Relaxed structures: P-6m2 TaN(10-10) on Fm-3m Rh(100)

4 cells of TaN(10-10) on 5 of Rh(100), with [1-210] along [01-3]; the film is strained by +4.1% and +2.4% in the plane and −1.0% along its normal. The learned potential PET-MAD placed the film on the substrate, for up to three pairs of terminations. DFT then relaxed up to 6 Å on each side of the interface, with the rest of the substrate held and the rest of the film rigid, and the same atoms of each slab alone.

The interface (20 N, 35 Rh and 20 Ta atoms), relaxed in r2SCAN+rVV10:
75
Lattice="2.6831 5.3662 0 -5.3662 2.6831 0 0 0 38.4" pbc="T T F"
Rh -5.361 2.68 7.298
Rh -2.678 2.68 7.298
Rh 0.005 2.68 7.298
Rh -2.678 5.363 7.298
Rh 0.005 5.363 7.298
Rh -1.34 1.339 9.106
Rh -4.023 4.022 9.106
Rh -1.34 4.022 9.106
Rh 1.343 4.022 9.106
Rh -1.34 6.706 9.106
Rh -5.366 2.683 10.999
Rh -2.683 2.683 10.999
Rh 0.001 2.683 10.999
Rh -2.683 5.366 10.999
Rh 0.001 5.366 10.999
Rh -1.342 1.342 12.894
Rh -4.025 4.025 12.894
Rh -1.342 4.025 12.894
Rh 1.342 4.025 12.894
Rh -1.342 6.708 12.894
Rh -2.679 2.682 14.792
Rh -0.002 2.679 14.79
Rh -2.683 5.366 14.776
Rh 0.002 5.37 14.79
Rh 2.679 5.367 14.792
Rh -1.342 1.341 16.692
Rh -4.038 3.991 16.673
Rh -1.307 4.019 16.67
Rh 1.306 4.031 16.67
Rh -1.329 6.742 16.673
Rh -2.684 5.366 18.366
Rh 0.072 2.6 18.611
Rh -2.607 2.767 18.6
Rh 2.606 5.283 18.6
Rh -0.073 5.449 18.611
N 0.634 2.06 20.511
N -2.064 3.321 20.505
N 2.061 4.729 20.504
N -0.637 5.989 20.511
Ta -1.343 1.342 21.103
Ta -4.027 2.683 21.127
Ta -0.002 4.025 21.115
Ta -2.685 5.366 21.075
N -0.004 0.68 22.831
N -2.683 2.004 22.83
N 1.339 3.365 22.818
N -1.342 4.685 22.818
Ta -3.355 4.028 23.648
Ta -2.014 6.706 23.648
Ta -0.674 2.683 23.654
Ta 0.671 5.367 23.654
N 0.67 2.014 25.319
N -2.014 3.355 25.319
N 2.011 4.697 25.319
N -0.672 6.038 25.319
Ta -1.344 1.342 26.156
Ta -4.028 2.683 26.156
Ta -0.003 4.025 26.156
Ta -2.686 5.366 26.156
N -0.004 0.671 27.82
N -2.687 2.012 27.82
N 1.338 3.354 27.82
N -1.345 4.696 27.82
Ta -0.666 2.685 28.668
Ta -3.349 4.027 28.668
Ta 0.675 5.368 28.668
Ta -2.008 6.71 28.668
N 0.674 2.016 30.355
N -2.009 3.358 30.355
N 2.016 4.699 30.355
N -0.668 6.041 30.355
Ta -1.339 1.345 31.102
Ta -4.022 2.687 31.102
Ta 0.003 4.028 31.102
Ta -2.68 5.37 31.102

The strained slab of P-6m2 TaN(10-10) alone (20 N and 20 Ta atoms), relaxed in r2SCAN+rVV10:
40
Lattice="2.6831 5.3662 0 -5.3662 2.6831 0 0 0 24" pbc="T T F"
N 0.666 2.016 6.718
N -2.017 3.357 6.718
N 2.008 4.699 6.718
N -0.675 6.04 6.718
Ta -1.347 1.346 7.288
Ta -4.03 2.687 7.288
Ta -0.005 4.029 7.288
Ta -2.688 5.37 7.288
N -0.005 0.675 9.039
N -2.688 2.016 9.039
N 1.337 3.358 9.039
N -1.347 4.699 9.039
Ta -0.676 2.687 9.862
Ta -3.359 4.029 9.862
Ta 0.666 5.37 9.862
Ta -2.017 6.712 9.862
N 0.667 2.018 11.531
N -2.017 3.359 11.531
N 2.008 4.701 11.531
N -0.675 6.043 11.531
Ta -1.347 1.346 12.368
Ta -4.03 2.688 12.368
Ta -0.006 4.029 12.368
Ta -2.689 5.371 12.368
N -0.007 0.675 14.033
N -2.69 2.017 14.033
N 1.335 3.358 14.033
N -1.348 4.7 14.033
Ta -0.669 2.689 14.88
Ta -3.352 4.031 14.88
Ta 0.672 5.372 14.88
Ta -2.011 6.714 14.88
N 0.671 2.02 16.568
N -2.012 3.362 16.568
N 2.013 4.704 16.568
N -0.671 6.045 16.568
Ta -1.342 1.35 17.315
Ta -4.025 2.691 17.315
Ta 0 4.033 17.315
Ta -2.683 5.374 17.315
